Relaxed structures: I41md NbAs(001) on R-3m CaCN2(01-12)

10 cells of NbAs(001) on 6 of CaCN2(01-12), with [130] along [01-1-1]; the film is strained by +0.7% and −1.5% in the plane and +0.5% along its normal. The learned potential PET-MAD placed the film on the substrate, for up to three pairs of terminations. DFT then relaxed up to 6 Å on each side of the interface, with the rest of the substrate held and the rest of the film rigid, and the same atoms of each slab alone.

The interface (40 As, 42 C, 42 Ca, 84 N and 40 Nb atoms), relaxed in r2SCAN+rVV10:
248
Lattice="0 10.7578 0 -11.0007 0 0 0 0 44.8" pbc="T T F"
N -9.166 1.681 7.269
N -5.499 1.681 7.269
N -1.832 1.681 7.269
N -9.166 7.06 7.269
N -5.499 7.06 7.269
N -1.832 7.06 7.269
C -9.165 0.521 7.633
C -5.498 0.521 7.633
C -1.831 0.521 7.633
C -9.165 5.9 7.633
C -5.498 5.9 7.633
C -1.831 5.9 7.633
Ca -10.997 3.148 7.711
Ca -7.33 3.148 7.711
Ca -3.663 3.148 7.711
Ca -10.997 8.527 7.711
Ca -7.33 8.527 7.711
Ca -3.663 8.527 7.711
N -9.164 4.724 8.024
N -5.497 4.724 8.024
N -1.83 4.724 8.024
N -9.164 10.103 8.024
N -5.497 10.103 8.024
N -1.83 10.103 8.024
N -7.334 2.965 10.111
N -3.667 2.965 10.111
N 0 2.965 10.111
N -7.334 8.344 10.111
N -3.667 8.344 10.111
N 0 8.344 10.111
Ca -9.166 4.524 10.53
Ca -5.499 4.524 10.53
Ca -1.832 4.524 10.53
Ca -9.166 9.903 10.53
Ca -5.499 9.903 10.53
Ca -1.832 9.903 10.53
C -7.334 1.831 10.571
C -3.667 1.831 10.571
C 0 1.831 10.571
C -7.334 7.21 10.571
C -3.667 7.21 10.571
C 0 7.21 10.571
N -7.333 0.696 11.033
N -3.666 0.696 11.033
N 0.001 0.696 11.033
N -7.333 6.075 11.033
N -3.666 6.075 11.033
N 0.001 6.075 11.033
N -9.167 4.2 12.991
N -5.5 4.2 12.991
N -1.833 4.2 12.991
N -9.167 9.578 12.991
N -5.5 9.578 12.991
N -1.833 9.578 12.991
Ca -7.334 0.379 13.475
Ca -3.667 0.379 13.475
Ca 0 0.379 13.475
C -9.167 3.069 13.475
C -5.5 3.069 13.475
C -1.833 3.069 13.475
Ca -7.334 5.758 13.475
Ca -3.667 5.758 13.475
Ca 0 5.758 13.475
C -9.167 8.448 13.475
C -5.5 8.448 13.475
C -1.833 8.448 13.475
N -9.167 1.938 13.959
N -5.5 1.938 13.959
N -1.833 1.938 13.959
N -9.167 7.317 13.959
N -5.5 7.317 13.959
N -1.833 7.317 13.959
N -7.334 0.071 15.91
N -3.667 0.071 15.91
N 0 0.071 15.91
N -7.334 5.449 15.91
N -3.667 5.449 15.91
N 0 5.449 15.91
Ca -9.167 1.629 16.394
Ca -5.5 1.629 16.394
Ca -1.833 1.629 16.394
C -7.334 4.319 16.394
C -3.667 4.319 16.394
C 0 4.319 16.394
Ca -9.167 7.008 16.394
Ca -5.5 7.008 16.394
Ca -1.833 7.008 16.394
C -7.334 9.697 16.394
C -3.667 9.697 16.394
C 0 9.697 16.394
N -7.334 3.188 16.878
N -3.667 3.188 16.878
N 0 3.188 16.878
N -7.334 8.567 16.878
N -3.667 8.567 16.878
N 0 8.567 16.878
N -9.167 1.321 18.829
N -5.5 1.321 18.829
N -1.833 1.321 18.829
N -9.167 6.699 18.829
N -5.5 6.699 18.829
N -1.833 6.699 18.829
C -9.167 0.19 19.314
C -5.5 0.19 19.314
C -1.833 0.19 19.314
Ca -7.334 2.879 19.314
Ca -3.667 2.879 19.314
Ca 0 2.879 19.314
C -9.167 5.568 19.314
C -5.5 5.568 19.314
C -1.833 5.568 19.314
Ca -7.334 8.258 19.314
Ca -3.667 8.258 19.314
Ca 0 8.258 19.314
N -9.167 4.438 19.798
N -5.5 4.438 19.798
N -1.833 4.438 19.798
N -9.167 9.817 19.798
N -5.5 9.817 19.798
N -1.833 9.817 19.798
N -0.028 2.543 21.7
N -7.427 2.581 21.742
N -3.842 2.588 21.712
N -7.237 8.043 21.737
N -10.916 7.936 21.821
N -3.63 7.922 21.776
Ca -5.627 4.24 22.147
C -7.419 6.9 22.145
C -10.999 1.429 22.204
C -7.261 1.465 22.224
C -3.738 1.469 22.201
Ca -5.382 9.531 22.16
Ca -9.073 9.575 22.206
Ca -9.277 4.101 22.256
Ca -1.91 4.06 22.299
C -3.681 6.791 22.266
C 0.001 6.803 22.298
Ca -1.8 9.483 22.314
N -7.591 5.763 22.564
N -10.96 0.311 22.717
N -7.11 0.342 22.702
N -3.625 0.354 22.714
N -3.736 5.665 22.743
N -0.082 5.672 22.775
N -6.05 4.044 24.426
N -1.923 3.404 24.488
N -8.815 9.408 24.598
N -2.057 9.364 24.74
C -5.686 3.034 24.984
Ca -7.695 5.801 24.997
Ca -10.489 0.336 25.077
Ca -3.061 1.011 25.077
C -9.337 8.409 25.088
Ca -6.911 0.201 25.169
Ca -3.809 5.104 25.187
C -2.16 8.237 25.19
Ca -0.385 5.414 25.26
N -5.26 2 25.529
N -9.336 4.138 25.497
N -9.832 7.373 25.539
N -8.648 1.783 25.6
N -2.234 7.07 25.642
C -1.603 3.046 25.71
N -5.541 6.636 25.785
C -8.951 2.995 25.982
N -5.707 9.089 26.138
N -1.117 1.823 26.226
C -5.888 7.785 26.257
Nb -8.382 1.537 27.727
Nb -4.928 2.486 27.691
Nb -9.267 4.567 27.713
Nb -10.494 7.811 27.693
Nb -0.675 0.538 27.837
Nb -1.762 3.413 27.771
Nb -6.139 5.822 27.784
Nb -2.746 6.836 27.8
Nb -7.11 8.936 27.818
Nb -4.014 9.869 27.76
As -0.551 5.613 28.524
As -9.429 10.041 28.494
As -6.137 0.414 28.613
As -3.922 4.673 28.558
As -8.341 6.78 28.645
As -1.674 9.005 28.574
As -2.944 1.284 28.675
As -7.088 3.571 28.673
As -10.476 2.575 28.79
As -4.928 7.795 28.844
Nb -4.474 0.858 30.628
Nb -1.169 1.93 30.623
Nb -5.534 4.119 30.622
Nb -2.237 5.189 30.562
Nb -9.956 6.24 30.579
Nb -6.67 7.331 30.643
Nb -3.305 8.419 30.644
Nb -0.04 9.492 30.565
Nb -7.76 10.554 30.57
Nb -8.819 3.036 30.65
As -9.943 0.869 31.591
As -6.646 1.945 31.602
As -3.347 3.035 31.579
As -0.062 4.108 31.598
As -7.75 5.187 31.601
As -4.424 6.253 31.611
As -1.123 7.328 31.575
As -8.873 8.411 31.586
As -5.566 9.48 31.61
As -2.235 10.559 31.608
Nb -6.097 0.339 33.569
Nb -2.797 1.415 33.569
Nb -10.498 2.49 33.569
Nb -7.197 3.566 33.569
Nb -3.897 4.642 33.569
Nb -0.597 5.718 33.569
Nb -8.298 6.793 33.569
Nb -4.997 7.869 33.569
Nb -1.697 8.945 33.569
Nb -9.398 10.021 33.569
As -0.597 0.337 34.545
As -8.297 1.413 34.545
As -4.997 2.489 34.545
As -1.697 3.564 34.545
As -9.398 4.64 34.545
As -6.097 5.716 34.545
As -2.797 6.792 34.545
As -10.498 7.867 34.545
As -7.197 8.943 34.545
As -3.897 10.019 34.545
Nb -9.944 0.879 36.538
Nb -6.644 1.955 36.538
Nb -3.344 3.031 36.538
Nb -0.044 4.106 36.538
Nb -7.744 5.182 36.538
Nb -4.444 6.258 36.538
Nb -1.144 7.334 36.538
Nb -8.844 8.41 36.538
Nb -5.544 9.485 36.538
Nb -2.244 10.561 36.538
As -4.447 0.877 37.477
As -1.147 1.953 37.477
As -8.848 3.029 37.477
As -5.547 4.105 37.477
As -2.247 5.18 37.477
As -9.948 6.256 37.477
As -6.647 7.332 37.477
As -3.347 8.408 37.477
As -0.047 9.484 37.477
As -7.747 10.559 37.477

The strained slab of I41md NbAs(001) alone (40 As and 40 Nb atoms), relaxed in r2SCAN+rVV10:
80
Lattice="0 10.7578 0 -11.0007 0 0 0 0 23.04" pbc="T T F"
Nb -0.773 0.281 6.623
Nb -8.314 1.365 6.627
Nb -5.175 2.434 6.626
Nb -1.714 3.516 6.623
Nb -9.575 4.583 6.622
Nb -6.112 5.665 6.623
Nb -2.972 6.733 6.626
Nb -10.513 7.815 6.626
Nb -7.374 8.884 6.624
Nb -3.912 9.968 6.621
As -6.159 0.226 7.418
As -2.927 1.415 7.42
As -10.562 2.38 7.422
As -7.328 3.569 7.423
As -3.96 4.531 7.424
As -0.726 5.717 7.425
As -8.36 6.68 7.423
As -5.126 7.87 7.421
As -1.759 8.835 7.421
As -9.527 10.021 7.419
Nb -4.543 0.821 9.402
Nb -1.244 1.897 9.401
Nb -8.944 2.973 9.404
Nb -5.644 4.048 9.402
Nb -2.343 5.124 9.405
Nb -10.043 6.2 9.402
Nb -6.743 7.276 9.403
Nb -3.443 8.351 9.4
Nb -0.143 9.427 9.403
Nb -7.843 10.503 9.399
As -10.044 0.821 10.395
As -6.744 1.896 10.387
As -3.444 2.972 10.396
As -0.143 4.048 10.387
As -7.843 5.124 10.396
As -4.543 6.2 10.387
As -1.243 7.276 10.396
As -8.943 8.352 10.387
As -5.643 9.428 10.395
As -2.343 10.503 10.386
Nb -6.193 0.283 12.36
Nb -2.892 1.359 12.36
Nb -10.593 2.435 12.36
Nb -7.293 3.511 12.36
Nb -3.993 4.587 12.36
Nb -0.692 5.662 12.36
Nb -8.393 6.738 12.36
Nb -5.093 7.814 12.36
Nb -1.792 8.89 12.36
Nb -9.493 9.965 12.36
As -0.692 0.282 13.336
As -8.393 1.357 13.336
As -5.092 2.433 13.336
As -1.792 3.509 13.336
As -9.493 4.585 13.336
As -6.192 5.661 13.336
As -2.892 6.736 13.336
As -10.593 7.812 13.336
As -7.293 8.888 13.336
As -3.992 9.964 13.336
Nb -10.039 0.824 15.329
Nb -6.739 1.9 15.329
Nb -3.439 2.975 15.329
Nb -0.139 4.051 15.329
Nb -7.839 5.127 15.329
Nb -4.539 6.203 15.329
Nb -1.239 7.278 15.329
Nb -8.939 8.354 15.329
Nb -5.639 9.43 15.329
Nb -2.339 10.506 15.329
As -4.543 0.822 16.268
As -1.242 1.898 16.268
As -8.943 2.974 16.268
As -5.643 4.049 16.268
As -2.342 5.125 16.268
As -10.043 6.201 16.268
As -6.743 7.277 16.268
As -3.442 8.352 16.268
As -0.142 9.428 16.268
As -7.843 10.504 16.268
